Relaxed point defects in K4Bi3SbO12 (R3)

Each is one defect in a periodic cell, named by the atoms that it adds and removes. Nearby atoms may have rearranged, and its site needn't be the most stable one. Unless it was free, the lattice is the bulk crystal's, which may come from another functional.

Bi in place of one O atom (Bi10K12O35Sb3, charge +5), loosely relaxed in r2SCAN:
60
Lattice="-8.4272 -4.8655 0 -8.4272 4.8655 0 0 3.2436 -12.192" pbc="T T T"
K -5.697 -0.154 -11.69
K -8.607 5.029 -11.657
K -10.952 -0.136 -11.589
O -1.304 2.212 -10.591
O -8.505 0.16 -10.459
O -15.187 2.712 -10.505
O -4.21 2.693 -10.526
O -11.732 4.891 -10.504
O -12.353 1.794 -10.355
O -6.144 4.726 -10.365
O -9.398 2.849 -10.295
Bi -8.403 -1.642 -9.293
Bi -11.253 3.25 -9.28
Bi -2.738 1.575 -9.172
Bi -14.045 1.691 -9.079
Bi -8.632 1.523 -8.873
Bi -5.431 3.37 -8.931
O -7.197 2.788 -8.051
O -1.721 3.056 -8.091
O -12.988 3.163 -8.066
O -15.832 1.876 -8.003
O -10.536 4.816 -8.04
O -10.351 1.909 -7.857
O -4.388 1.957 -7.876
O -7.921 -0.113 -7.837
O -13.43 0.117 -7.782
K -5.656 0.056 -6.516
K -8.408 4.797 -6.47
K -11.189 -0.089 -6.352
K -8.41 -1.682 -5.593
K -11.359 3.269 -5.587
K -5.602 3.193 -5.454
O -6.113 -1.586 -4.204
O -6.742 1.209 -4.167
O -6.851 5.042 -4.151
O -11.843 -1.531 -4.09
O -9.657 0.16 -4.083
O -4.048 0.36 -4.07
O -12.249 1.24 -4.113
O -0.989 1.265 -4.128
O -9.115 3.347 -4.135
Sb -5.689 -0.037 -3.075
Bi -14.074 1.528 -3.083
Bi -8.528 1.625 -3.073
Bi -2.731 1.643 -3.045
Sb -11.275 -0.02 -2.859
Sb -8.441 4.827 -2.922
O -7.329 -3.646 -1.811
O -7.238 0.283 -1.782
O -1.645 0.341 -1.777
O -7.923 3.233 -1.81
O -10.982 -1.634 -1.668
O -5.239 -1.523 -1.732
O -12.847 0.469 -1.722
O -10.071 1.083 -1.712
O -4.667 1.036 -1.56
K -8.677 -1.672 -0.654
K -11.2 3.102 -0.69
K -13.969 -1.486 -0.588
Bi -5.76 -0.048 -0.104

Bi in place of one O atom (Bi10K12O35Sb3, charge +2, atomic moments summing to 0.9 μB), loosely relaxed in r2SCAN:
60
Lattice="-8.4272 -4.8655 0 -8.4272 4.8655 0 0 3.2436 -12.192" pbc="T T T"
K -5.547 -0.071 -11.759
K -8.686 4.983 -11.691
K -10.958 -0.125 -11.589
O -6.088 4.926 -10.787
O -4.12 2.735 -10.665
O -1.267 2.218 -10.591
O -12.259 1.887 -10.473
O -15.105 2.912 -10.516
O -11.653 4.903 -10.53
O -8.618 0.234 -10.301
O -9.29 2.933 -10.047
Bi -8.366 -1.646 -9.296
Bi -14.015 1.576 -9.293
Bi -2.816 1.675 -9.212
Bi -11.255 3.285 -9.246
Bi -5.856 3.094 -9.053
Bi -8.661 1.505 -8.609
O -15.836 1.699 -8.209
O -13.037 3.031 -8.118
O -1.683 3.04 -8.078
O -5.135 4.789 -8.082
O -10.663 4.883 -7.997
O -4.432 1.99 -7.935
O -7.856 -0.224 -7.767
O -10.497 1.837 -7.81
O -7.407 2.651 -7.47
K -11.433 -0.161 -6.484
K -5.555 0.027 -6.537
K -8.447 4.908 -6.448
K -8.501 -1.63 -5.589
K -11.265 3.278 -5.59
K -5.591 3.189 -5.51
O -6.215 -1.568 -4.227
O -11.788 -1.434 -4.171
O -9.642 0.288 -4.195
O -12.236 1.31 -4.185
O -6.68 1.25 -4.18
O -15.213 0.169 -4.14
O -4.086 0.272 -4.129
O -0.897 1.28 -4.114
O -9.074 3.399 -4.121
Sb -5.681 -0.048 -3.073
Bi -14.035 1.584 -3.117
Bi -8.465 1.657 -3.105
Bi -2.715 1.66 -3.052
Sb -11.227 0.036 -2.945
Sb -8.382 4.862 -2.896
O -7.235 -3.64 -1.793
O -5.172 -1.543 -1.815
O -7.27 0.25 -1.838
O -12.791 0.506 -1.794
O -10.07 1.208 -1.806
O -7.836 3.242 -1.826
O -10.842 -1.49 -1.726
O -1.488 0.387 -1.698
O -4.684 1.027 -1.549
K -13.917 -1.432 -0.655
K -11.172 3.212 -0.717
K -8.612 -1.738 -0.586
Bi -5.724 0.028 -0.001

Bi in place of one O atom (Bi10K12O35Sb3, charge +4, atomic moments summing to 0.8 μB), loosely relaxed in r2SCAN:
60
Lattice="-8.4272 -4.8655 0 -8.4272 4.8655 0 0 3.2436 -12.192" pbc="T T T"
K -5.576 -0.091 -11.682
K -8.664 4.991 -11.644
K -10.952 -0.14 -11.535
O -1.284 2.227 -10.585
O -4.174 2.679 -10.612
O -6.092 4.823 -10.601
O -15.121 2.829 -10.508
O -11.636 4.892 -10.508
O -8.56 0.192 -10.362
O -12.292 1.863 -10.421
O -9.315 2.889 -10.132
Bi -8.362 -1.657 -9.29
Bi -14.006 1.636 -9.181
Bi -2.76 1.623 -9.169
Bi -11.237 3.265 -9.24
Bi -5.675 3.222 -9.021
Bi -8.645 1.491 -8.711
O -15.822 1.746 -8.121
O -1.656 3.023 -8.059
O -13.004 3.097 -8.079
O -10.621 4.844 -7.979
O -5.037 4.87 -7.969
O -4.375 2.007 -7.898
O -7.853 -0.186 -7.79
O -10.433 1.843 -7.814
O -7.323 2.722 -7.693
K -5.562 0.078 -6.539
K -8.47 4.874 -6.451
K -11.32 -0.188 -6.41
K -8.418 -1.665 -5.594
K -11.351 3.229 -5.586
K -5.64 3.223 -5.491
O -6.127 -1.578 -4.227
O -6.728 1.217 -4.184
O -11.881 -1.543 -4.072
O -15.287 0.198 -4.143
O -9.679 0.189 -4.128
O -4.036 0.343 -4.072
O -12.273 1.219 -4.142
O -1 1.281 -4.104
O -9.113 3.359 -4.13
Sb -5.689 -0.04 -3.079
Bi -14.071 1.552 -3.079
Bi -8.517 1.622 -3.085
Bi -2.75 1.64 -3.018
Sb -11.273 -0.015 -2.883
Sb -8.443 4.839 -2.911
O -7.321 -3.644 -1.796
O -5.198 -1.524 -1.781
O -7.245 0.281 -1.808
O -1.641 0.348 -1.758
O -7.936 3.237 -1.81
O -10.911 -1.611 -1.689
O -12.836 0.47 -1.737
O -10.079 1.106 -1.744
O -4.658 1.07 -1.592
K -11.182 3.12 -0.677
K -8.64 -1.685 -0.572
K -14.016 -1.448 -0.598
Bi -5.708 0.014 -0.054

Bi in place of one K atom (Bi10K11O36Sb3, charge +4), loosely relaxed in r2SCAN:
60
Lattice="-8.4272 -4.8655 0 -8.4272 4.8655 0 0 3.2436 -12.192" pbc="T T T"
K -11.276 0.116 -11.757
K -5.494 -0.028 -11.662
K -8.506 4.786 -11.733
O -9.047 0.068 -10.268
O -12.432 1.921 -10.262
O -9.52 2.896 -10.253
O -3.832 2.942 -10.281
O -6.237 4.926 -10.272
O -9.573 6.757 -10.261
O -6.744 1.87 -10.089
O -15.11 2.987 -10.048
O -11.849 4.887 -10.042
Bi -5.554 3.293 -9.16
Bi -8.507 -1.582 -9.123
Bi -11.233 3.159 -9.086
Bi -14.042 1.586 -8.926
Bi -8.472 1.623 -8.935
Bi -2.791 1.667 -8.937
O -7.882 -0.039 -7.785
O -4.549 1.967 -7.816
O -1.656 2.961 -7.766
O -7.453 3.269 -7.765
O -5.039 4.807 -7.79
O -15.96 1.637 -7.742
O -10.15 1.96 -7.739
O -12.877 2.902 -7.749
O -10.294 4.838 -7.739
Bi -8.426 4.859 -6.598
K -11.251 0.009 -6.458
K -5.622 -0.002 -6.498
K -5.567 3.142 -5.564
K -8.376 -1.531 -5.548
K -11.335 3.255 -5.518
O -15.375 0.45 -4.796
O -1.112 1.039 -4.82
O -8.749 3.378 -4.825
O -11.806 -1.465 -4.253
O -4.098 0.318 -4.259
O -6.131 -1.479 -4.237
O -9.687 0.253 -4.249
O -12.226 1.233 -4.239
O -6.636 1.187 -4.234
Sb -8.42 4.865 -3.457
Bi -8.416 1.517 -3.205
Bi -13.973 1.672 -3.206
Bi -2.893 1.664 -3.224
Sb -11.244 0.002 -2.955
Sb -5.617 -0.006 -2.934
O -1.586 0.3 -2.324
O -15.802 1.211 -2.292
O -7.923 3.339 -2.301
O -10.63 -1.608 -1.937
O -5.097 -1.61 -1.851
O -12.938 0.272 -1.921
O -7.265 0.343 -1.852
O -4.476 1.238 -1.86
O -10.146 1.319 -1.92
K -8.323 -1.758 -0.556
K -2.74 -1.426 -0.583
K -5.782 3.19 -0.567

Bi in place of one K atom (Bi10K11O36Sb3, charge +2), loosely relaxed in r2SCAN:
60
Lattice="-8.4272 -4.8655 0 -8.4272 4.8655 0 0 3.2436 -12.192" pbc="T T T"
K -11.238 0.045 -11.798
K -5.572 -0.022 -11.75
K -8.468 4.842 -11.784
O -9.046 0.045 -10.289
O -12.382 1.887 -10.291
O -9.491 2.921 -10.294
O -3.849 2.965 -10.279
O -6.231 4.917 -10.295
O -9.578 6.757 -10.292
O -6.732 1.861 -10.182
O -15.104 2.968 -10.182
O -11.859 4.9 -10.173
Bi -5.591 3.276 -9.157
Bi -8.465 -1.614 -9.149
Bi -11.22 3.203 -9.144
Bi -14.033 1.609 -8.986
Bi -8.449 1.613 -8.987
Bi -2.808 1.648 -8.98
O -7.853 -0.049 -7.829
O -15.894 1.731 -7.827
O -10.146 1.962 -7.804
O -4.553 1.955 -7.832
O -12.881 2.948 -7.823
O -1.643 2.929 -7.798
O -7.413 3.172 -7.838
O -10.398 4.834 -7.825
O -5.068 4.827 -7.807
Bi -8.426 4.868 -6.668
K -11.244 0 -6.466
K -5.619 -0.002 -6.467
K -8.406 -1.538 -5.519
K -11.312 3.221 -5.514
K -5.565 3.183 -5.522
O -15.317 0.381 -4.461
O -1.087 1.141 -4.476
O -8.858 3.35 -4.473
O -11.787 -1.493 -4.22
O -6.157 -1.496 -4.213
O -9.672 0.281 -4.219
O -4.061 0.285 -4.225
O -12.257 1.229 -4.208
O -6.639 1.215 -4.217
Bi -14.035 1.631 -3.158
Bi -8.422 1.607 -3.167
Bi -2.82 1.625 -3.178
Sb -8.428 4.866 -3.177
Sb -11.239 0.001 -2.95
Sb -5.619 -0.001 -2.942
O -7.358 -3.636 -2.023
O -1.61 0.303 -2.041
O -7.904 3.32 -2.027
O -10.642 -1.596 -1.897
O -12.913 0.279 -1.883
O -4.484 1.241 -1.854
O -10.151 1.303 -1.887
O -5.109 -1.599 -1.84
O -7.262 0.351 -1.848
K -8.364 -1.669 -0.529
K -5.692 3.198 -0.532
K -11.223 3.337 -0.536

Sb in place of one O atom (Bi9K12O35Sb4, charge +1, atomic moments summing to 1.7 μB), loosely relaxed in r2SCAN:
60
Lattice="-8.4272 -4.8655 0 -8.4272 4.8655 0 0 3.2436 -12.192" pbc="T T T"
Sb -5.682 3.317 -12.067
K -5.597 -0.014 -11.749
K -8.675 4.978 -11.71
K -10.913 -0.135 -11.601
O -6.066 4.907 -10.9
O -4.186 2.772 -10.822
O -1.276 2.232 -10.614
O -15.079 2.871 -10.566
O -12.229 1.846 -10.47
O -11.688 4.895 -10.522
O -8.588 0.214 -10.319
O -9.3 2.961 -10.037
Bi -8.346 -1.657 -9.328
Bi -13.996 1.561 -9.325
Bi -2.823 1.678 -9.203
Bi -11.251 3.279 -9.237
Bi -5.919 3.087 -8.994
Bi -8.647 1.498 -8.585
O -7.416 6.486 -8.288
O -13.06 3.023 -8.132
O -1.649 3.035 -8.074
O -5.121 4.786 -8.093
O -10.712 4.882 -7.965
O -4.473 2.005 -7.924
O -7.798 -0.275 -7.779
O -10.496 1.855 -7.773
O -7.376 2.684 -7.397
K -11.425 -0.171 -6.504
K -5.533 0.027 -6.511
K -8.478 4.92 -6.476
K -8.495 -1.639 -5.599
K -11.275 3.295 -5.582
K -5.58 3.215 -5.491
O -6.232 -1.548 -4.211
O -11.775 -1.433 -4.169
O -15.221 0.202 -4.163
O -9.637 0.298 -4.222
O -12.247 1.309 -4.204
O -6.629 1.269 -4.156
O -0.926 1.274 -4.123
O -9.057 3.398 -4.149
O -4.086 0.244 -4.032
Bi -14.039 1.599 -3.115
Bi -8.447 1.658 -3.122
Sb -5.705 -0.057 -2.997
Sb -11.218 0.051 -2.963
Bi -2.71 1.665 -3.021
Sb -8.383 4.862 -2.913
O -7.323 0.267 -1.855
O -7.818 3.253 -1.854
O -7.253 -3.635 -1.81
O -5.193 -1.576 -1.802
O -12.792 0.495 -1.815
O -10.086 1.256 -1.847
O -10.786 -1.457 -1.732
O -1.485 0.358 -1.708
O -4.736 0.961 -1.399
K -13.912 -1.426 -0.66
K -11.204 3.212 -0.701
K -8.551 -1.691 -0.53

Sb in place of one O atom (Bi9K12O35Sb4, charge +3), loosely relaxed in r2SCAN:
60
Lattice="-8.4272 -4.8655 0 -8.4272 4.8655 0 0 3.2436 -12.192" pbc="T T T"
Sb -5.575 3.353 -12.105
K -5.577 -0.012 -11.719
K -10.902 -0.099 -11.551
K -8.634 4.953 -11.648
O -5.981 4.909 -10.894
O -4.139 2.751 -10.784
O -1.271 2.221 -10.596
O -15.097 2.89 -10.528
O -11.659 4.902 -10.502
O -12.232 1.897 -10.447
O -8.605 0.229 -10.259
O -9.286 2.933 -9.955
Bi -8.351 -1.667 -9.294
Bi -13.993 1.572 -9.296
Bi -2.81 1.672 -9.213
Bi -11.259 3.29 -9.194
Bi -5.916 3.083 -9.049
Bi -8.691 1.462 -8.546
O -15.847 1.629 -8.258
O -13.057 3.025 -8.094
O -1.67 3.019 -8.073
O -5.143 4.772 -8.101
O -4.446 2.011 -7.982
O -10.713 4.898 -7.95
O -7.845 -0.265 -7.737
O -10.52 1.825 -7.739
O -7.388 2.602 -7.449
K -11.444 -0.243 -6.461
K -5.53 0.072 -6.529
K -8.495 4.876 -6.481
K -8.429 -1.677 -5.571
K -11.343 3.242 -5.541
K -5.657 3.227 -5.494
O -6.134 -1.545 -4.221
O -15.276 0.223 -4.154
O -9.669 0.207 -4.16
O -12.275 1.204 -4.178
O -6.661 1.238 -4.154
O -11.879 -1.551 -4.062
O -1.009 1.263 -4.115
O -9.084 3.358 -4.137
O -4.027 0.334 -3.993
Bi -14.055 1.582 -3.085
Bi -8.476 1.618 -3.089
Sb -5.69 -0.046 -3
Bi -2.729 1.646 -2.991
Sb -11.249 -0.003 -2.909
Sb -8.425 4.844 -2.915
O -7.312 -3.634 -1.804
O -5.176 -1.556 -1.79
O -7.251 0.317 -1.796
O -12.803 0.481 -1.761
O -10.07 1.13 -1.774
O -7.932 3.253 -1.812
O -10.823 -1.586 -1.705
O -1.611 0.355 -1.748
O -4.632 1.017 -1.468
K -14.019 -1.411 -0.66
K -11.17 3.133 -0.683
K -8.539 -1.633 -0.501

Sb in place of one O atom (Bi9K12O35Sb4, charge +5), loosely relaxed in r2SCAN:
60
Lattice="-8.4272 -4.8655 0 -8.4272 4.8655 0 0 3.2436 -12.192" pbc="T T T"
K -8.522 4.783 -11.756
K -11.349 0.031 -11.715
K -5.551 0.009 -11.738
O -12.362 2.017 -10.369
O -15.281 2.953 -10.393
O -6.189 4.784 -10.411
O -6.805 1.761 -10.26
O -3.89 2.933 -10.272
O -9.216 0.041 -10.211
O -9.489 2.955 -10.224
O -11.873 4.907 -10.237
O -9.59 6.702 -10.238
Bi -14.105 1.616 -9.383
Bi -5.673 3.134 -9.2
Bi -8.534 -1.601 -9.142
Bi -11.214 3.276 -9.116
Bi -8.485 1.592 -8.958
Bi -2.85 1.616 -8.948
O -7.277 2.946 -7.851
O -7.901 -0.097 -7.805
O -15.619 1.91 -7.811
O -10.216 1.995 -7.776
O -13.105 2.811 -7.793
O -5.195 5.065 -7.774
O -4.486 2.206 -7.743
O -1.545 2.711 -7.71
O -10.986 4.804 -7.691
K -8.649 4.769 -6.655
K -11.18 -0.164 -6.642
K -5.596 0.233 -6.513
Sb -14.092 1.667 -6.465
K -5.825 3.235 -5.503
K -8.602 -1.662 -5.429
K -11.146 3.243 -5.387
O -11.851 -1.503 -4.322
O -9.768 0.32 -4.295
O -15.516 0.562 -4.298
O -12.464 1.202 -4.337
O -6.242 -1.517 -4.19
O -8.824 3.344 -4.225
O -4.138 0.28 -4.139
O -6.696 1.26 -4.108
Sb -11.326 0.041 -3.07
Bi -8.522 1.529 -3.092
Bi -14.098 1.666 -3.028
Bi -3.166 1.746 -3.043
Sb -5.761 -0.03 -2.9
Sb -8.268 4.682 -2.888
O -1.583 0.516 -2.447
O -12.96 0.253 -1.966
O -10.814 -1.545 -1.908
O -7.436 0.17 -1.859
O -10.304 1.32 -1.948
O -5.123 -1.576 -1.81
O -15.693 1.058 -1.737
O -4.689 1.233 -1.741
O -8.017 3.156 -1.737
K -5.717 3.318 -0.516
K -11.178 3.376 -0.493
K -8.509 -1.759 -0.401

Sb in place of one O atom (Bi9K12O35Sb4, charge +7), loosely relaxed in r2SCAN:
60
Lattice="-8.4272 -4.8655 0 -8.4272 4.8655 0 0 3.2436 -12.192" pbc="T T T"
Sb -8.463 7.973 -11.974
K -5.412 0.012 -11.617
K -11.33 0.194 -11.635
K -8.442 4.582 -11.65
O -8.842 -0.23 -10.763
O -15.352 2.843 -10.806
O -9.499 6.894 -10.778
O -12.546 2.158 -10.525
O -9.642 2.599 -10.547
O -11.541 4.919 -10.541
O -6.813 1.917 -10.434
O -3.85 2.891 -10.436
O -6.139 4.937 -10.42
Bi -11.22 3.244 -9.302
Bi -5.603 3.235 -9.287
Bi -8.397 -1.622 -9.145
Bi -13.898 1.531 -9.071
Bi -2.928 1.557 -9.109
Bi -8.416 1.745 -9.091
O -15.681 1.95 -8.051
O -1.658 2.856 -8.064
O -7.901 0.016 -8.033
O -4.633 1.859 -7.999
O -10.158 1.955 -7.974
O -12.881 2.984 -7.978
O -7.294 3.079 -7.997
O -10.576 4.829 -8.025
O -4.927 4.762 -7.957
K -11.147 -0.017 -6.574
K -8.43 4.904 -6.578
K -5.68 -0.02 -6.543
K -5.731 3.304 -5.71
K -11.164 3.364 -5.735
K -8.453 -1.803 -5.596
O -11.982 -1.388 -4.253
O -12.069 1.36 -4.275
O -6.212 -1.455 -4.216
O -9.619 0.058 -4.197
O -4.097 0.267 -4.208
O -6.611 1.303 -4.147
O -1.226 1.107 -3.98
O -8.982 3.265 -3.934
O -15.348 0.479 -3.746
Bi -8.439 1.379 -3.161
Bi -13.783 1.788 -3.243
Bi -3.062 1.782 -3.214
Sb -11.239 0.017 -2.997
Sb -5.638 0.014 -2.916
Sb -8.543 4.809 -2.904
O -10.809 -1.587 -1.891
O -12.885 0.435 -1.918
O -10.107 1.265 -1.89
O -5.34 -1.613 -1.767
O -7.202 0.449 -1.759
O -4.37 1.043 -1.749
O -7.869 3.673 -1.366
O -0.927 0.809 -1.287
K -8.421 -1.53 -0.602
K -5.396 3.13 -0.589
K -11.447 3.244 -0.597

Sb in place of one O atom (Bi9K12O35Sb4, charge -1), loosely relaxed in r2SCAN:
60
Lattice="-8.4272 -4.8655 0 -8.4272 4.8655 0 0 3.2436 -12.192" pbc="T T T"
K -2.894 4.769 -11.867
K -8.312 5.124 -11.746
K -5.272 0.302 -11.609
O -15.07 3.019 -10.504
O -6.069 4.929 -10.463
O -12.215 1.982 -10.373
O -3.888 2.862 -10.401
O -9.576 6.942 -10.438
O -9.118 0.214 -10.306
O -6.77 1.964 -10.326
O -11.598 4.955 -10.329
O -9.318 3.24 -10.083
Bi -8.377 -1.506 -9.303
Bi -13.989 1.698 -9.155
Bi -5.578 3.296 -9.217
Bi -11.17 3.312 -9.105
Bi -8.379 1.702 -8.964
Bi -2.736 1.699 -9.026
O -15.793 1.969 -8.062
O -5.017 4.906 -7.956
O -10.012 -1.801 -7.942
O -7.735 -0.009 -7.938
O -4.469 2.054 -7.885
O -12.889 3.02 -7.915
O -10.127 1.966 -7.812
O -7.176 2.976 -7.829
O -10.708 4.92 -7.781
K -5.555 0.07 -6.554
K -8.394 4.909 -6.622
K -11.287 -0.036 -6.489
K -8.341 -1.675 -5.622
K -11.365 3.131 -5.559
K -5.711 3.213 -5.557
O -1.175 1.147 -4.434
O -9.033 3.173 -4.436
O -4.105 0.229 -4.342
O -6.68 1.094 -4.302
O -6.924 5.11 -4.272
O -11.903 -1.551 -4.244
O -6.149 -1.618 -4.206
O -9.722 0.131 -4.247
O -12.324 1.168 -4.107
Bi -2.897 1.543 -3.253
Sb -8.6 4.683 -3.265
Bi -8.44 1.446 -3.18
Sb -11.269 -0.118 -2.953
Sb -5.615 -0.095 -3.024
Bi -14.068 1.553 -2.966
O -1.919 0.025 -2.164
O -10.666 -1.765 -1.954
O -4.611 1.302 -2.003
O -7.976 3.146 -2.014
O -4.893 -1.528 -1.885
O -7.238 0.168 -1.905
O -10.095 1.04 -1.823
O -12.762 0.198 -1.732
Sb -7.776 -3.749 -1.035
K -11.111 3.089 -0.554
K -5.608 3.188 -0.555
K -8.912 -0.942 -0.265

Sb in place of one O atom (Bi9K12O35Sb4, charge +2, atomic moments summing to 0.9 μB), loosely relaxed in r2SCAN:
60
Lattice="-8.4272 -4.8655 0 -8.4272 4.8655 0 0 3.2436 -12.192" pbc="T T T"
Sb -5.661 3.307 -12.105
K -5.582 -0.029 -11.766
K -8.657 4.96 -11.716
K -10.934 -0.105 -11.624
O -6.026 4.895 -10.879
O -4.166 2.762 -10.775
O -1.279 2.213 -10.618
O -15.107 2.889 -10.556
O -12.236 1.887 -10.468
O -11.678 4.908 -10.532
O -8.623 0.23 -10.294
O -9.286 2.942 -10.003
Bi -8.362 -1.661 -9.322
Bi -14.007 1.571 -9.322
Bi -2.825 1.679 -9.238
Bi -11.258 3.298 -9.231
Bi -5.911 3.088 -9.051
Bi -8.684 1.48 -8.585
O -15.852 1.652 -8.266
O -13.059 3.034 -8.131
O -1.691 3.049 -8.109
O -5.148 4.784 -8.102
O -4.453 1.992 -7.981
O -10.686 4.906 -7.991
O -7.846 -0.254 -7.773
O -10.512 1.845 -7.779
O -7.403 2.615 -7.45
K -11.443 -0.175 -6.479
K -5.548 0.041 -6.509
K -8.458 4.899 -6.464
K -8.477 -1.642 -5.581
K -11.278 3.297 -5.558
K -5.599 3.206 -5.496
O -6.205 -1.546 -4.208
O -11.793 -1.44 -4.157
O -15.218 0.2 -4.159
O -9.633 0.284 -4.203
O -12.238 1.303 -4.192
O -6.637 1.261 -4.152
O -0.923 1.27 -4.13
O -9.049 3.392 -4.145
O -4.073 0.267 -4.03
Bi -14.034 1.596 -3.11
Bi -8.448 1.654 -3.11
Sb -5.689 -0.051 -3.003
Bi -2.701 1.67 -3.03
Sb -11.218 0.044 -2.949
Sb -8.381 4.862 -2.913
O -7.248 -3.64 -1.806
O -5.197 -1.56 -1.781
O -7.274 0.293 -1.816
O -12.784 0.505 -1.798
O -10.069 1.225 -1.822
O -7.84 3.254 -1.839
O -10.799 -1.476 -1.723
O -1.49 0.375 -1.713
O -4.69 0.962 -1.394
K -13.926 -1.429 -0.682
K -11.187 3.211 -0.731
K -8.543 -1.691 -0.559

Sb in place of one O atom (Bi9K12O35Sb4, charge +4, atomic moments summing to 0.8 μB), loosely relaxed in r2SCAN:
60
Lattice="-8.4272 -4.8655 0 -8.4272 4.8655 0 0 3.2436 -12.192" pbc="T T T"
K -5.571 0.01 -11.602
K -8.676 5.057 -11.57
K -10.896 -0.178 -11.516
O -4.423 2.609 -11.113
O -6.084 4.803 -11.099
O -12.277 1.88 -10.558
O -15.18 2.818 -10.581
O -1.409 2.311 -10.481
O -11.595 4.895 -10.421
O -8.594 0.187 -10.231
O -9.284 2.891 -9.981
Bi -14.012 1.534 -9.378
Bi -8.344 -1.694 -9.23
Bi -5.918 3.027 -9.234
Bi -11.258 3.18 -9.225
Bi -2.695 1.514 -8.988
Bi -8.657 1.446 -8.543
O -5.023 4.681 -8.347
O -7.415 6.381 -8.32
O -13.073 2.95 -8.159
O -4.477 1.962 -8.094
O -10.528 1.707 -7.8
O -1.538 2.818 -7.842
O -10.712 4.7 -7.832
O -7.814 -0.286 -7.715
O -7.339 2.623 -7.526
K -5.466 0.015 -6.585
K -11.48 -0.281 -6.462
K -8.462 4.903 -6.415
K -11.3 3.169 -5.553
K -8.42 -1.567 -5.486
K -5.688 3.202 -5.506
O -6.111 -1.552 -4.154
O -15.259 0.185 -4.06
O -9.715 0.303 -4.147
O -4.004 0.373 -4.1
O -12.292 1.228 -4.128
O -6.742 1.214 -4.146
O -0.953 1.342 -4.081
O -9.115 3.428 -4.089
O -11.91 -1.492 -4.046
Sb -5.636 0.015 -3.093
Bi -14.062 1.569 -3.031
Bi -8.524 1.701 -3.048
Bi -2.72 1.696 -3.022
Sb -11.247 0.029 -2.867
Sb -8.449 4.897 -2.862
O -7.321 -3.57 -1.746
O -10.824 -1.557 -1.707
O -5.175 -1.335 -1.661
O -1.661 0.377 -1.748
O -12.748 0.612 -1.665
O -10.012 1.073 -1.685
O -4.587 1.23 -1.655
O -7.97 3.311 -1.746
O -7.078 0.405 -1.617
K -14.034 -1.308 -0.69
K -11.156 3.084 -0.653
K -8.61 -1.546 -0.436
Sb -5.532 0.233 -0.235

Sb in place of one O atom (Bi9K12O35Sb4, charge +6, atomic moments summing to 0.8 μB), loosely relaxed in r2SCAN:
60
Lattice="-8.4272 -4.8655 0 -8.4272 4.8655 0 0 3.2436 -12.192" pbc="T T T"
K -11.356 -0.052 -11.728
K -5.615 -0.016 -11.717
K -8.385 4.837 -11.703
O -3.962 2.803 -10.395
O -6.864 1.773 -10.325
O -6.155 4.846 -10.255
O -9.596 6.738 -10.268
O -9.226 0.078 -10.247
O -15.249 2.921 -10.221
O -9.506 3.026 -10.208
O -11.956 4.881 -10.202
O -12.389 1.928 -10.135
Bi -5.693 3.081 -9.264
Bi -8.583 -1.541 -9.144
Bi -14.133 1.622 -9.11
Bi -11.214 3.305 -9.071
Bi -8.52 1.631 -8.979
Bi -2.849 1.627 -8.989
O -7.245 2.911 -7.863
O -7.949 -0.04 -7.826
O -10.224 2.006 -7.759
O -4.412 2.393 -7.771
O -1.587 2.764 -7.748
O -10.961 4.857 -7.688
O -13.111 2.902 -7.555
O -15.675 2.102 -7.474
O -13.82 0.338 -7.432
K -11.317 -0.156 -6.667
K -5.63 0.405 -6.685
K -8.614 4.741 -6.614
Sb -14.156 1.923 -6.235
K -8.785 -1.442 -5.485
K -11.11 3.097 -5.404
K -5.7 3.31 -5.448
O -13.006 1.123 -4.903
O -6.27 -1.737 -4.761
O -4.19 0.186 -4.377
O -15.686 0.552 -4.255
O -9.949 0.56 -4.264
O -6.777 1.221 -4.319
O -11.75 -1.416 -4.215
O -8.956 3.366 -4.06
Bi -14.183 1.609 -3.169
Bi -2.931 1.569 -3.188
Sb -5.688 0.081 -3.116
Bi -8.471 1.531 -3.095
Sb -11.103 -0.154 -2.824
Sb -8.273 4.622 -2.717
O -5.102 -1.578 -2.208
O -7.379 -0.023 -2.123
O -12.8 0.458 -2.132
O -1.507 0.355 -1.991
O -4.628 1.254 -1.966
O -7.705 3.042 -1.761
O -10.797 -1.713 -1.744
O -15.566 1.008 -1.688
O -10.037 1.09 -1.714
K -13.836 -1.518 -0.501
K -11.28 3.197 -0.522
K -8.497 -1.731 -0.392

Sb in place of one K atom (Bi9K11O36Sb4, charge +4), loosely relaxed in r2SCAN:
60
Lattice="-8.4272 -4.8655 0 -8.4272 4.8655 0 0 3.2436 -12.192" pbc="T T T"
K -11.313 0.15 -11.675
K -5.45 -0.007 -11.574
K -8.508 4.75 -11.629
O -9.024 0.118 -10.26
O -3.807 2.901 -10.26
O -6.203 4.916 -10.263
O -9.569 6.788 -10.257
O -12.489 1.946 -10.233
O -9.564 2.87 -10.242
O -6.74 1.887 -10.044
O -15.118 2.988 -10.012
O -11.83 4.885 -9.981
Bi -8.517 -1.535 -9.125
Bi -11.261 3.136 -9.054
Bi -5.515 3.287 -9.14
Bi -14.086 1.57 -8.878
Bi -8.473 1.681 -8.89
Bi -2.743 1.65 -8.884
O -10.081 -1.841 -7.764
O -7.875 -0.003 -7.771
O -4.516 1.965 -7.779
O -7.513 3.403 -7.767
O -4.993 4.798 -7.782
O -10.187 1.926 -7.724
O -12.91 2.893 -7.71
O -10.161 4.84 -7.725
O -7.602 6.403 -7.732
Sb -8.425 4.872 -6.648
K -5.623 0.007 -6.483
K -11.257 0.005 -6.39
K -8.329 -1.532 -5.572
K -5.622 3.109 -5.57
K -11.336 3.292 -5.53
O -1.08 1.039 -5.076
O -8.744 3.452 -5.143
O -7 5.315 -5.085
O -6.108 -1.48 -4.206
O -11.877 -1.447 -4.184
O -9.683 0.187 -4.174
O -4.121 0.335 -4.245
O -6.657 1.148 -4.195
O -12.175 1.267 -4.162
Sb -8.428 4.862 -3.709
Bi -13.941 1.686 -3.168
Bi -2.917 1.67 -3.208
Bi -8.414 1.443 -3.131
Sb -11.248 -0.012 -2.886
Sb -5.606 -0.013 -2.898
O -1.564 0.262 -2.512
O -15.828 1.174 -2.475
O -7.935 3.358 -2.503
O -10.637 -1.636 -1.893
O -12.944 0.276 -1.865
O -5.1 -1.616 -1.803
O -7.239 0.336 -1.778
O -4.46 1.221 -1.819
O -10.133 1.287 -1.843
K -8.303 -1.841 -0.558
K -2.687 -1.367 -0.588
K -5.85 3.19 -0.568
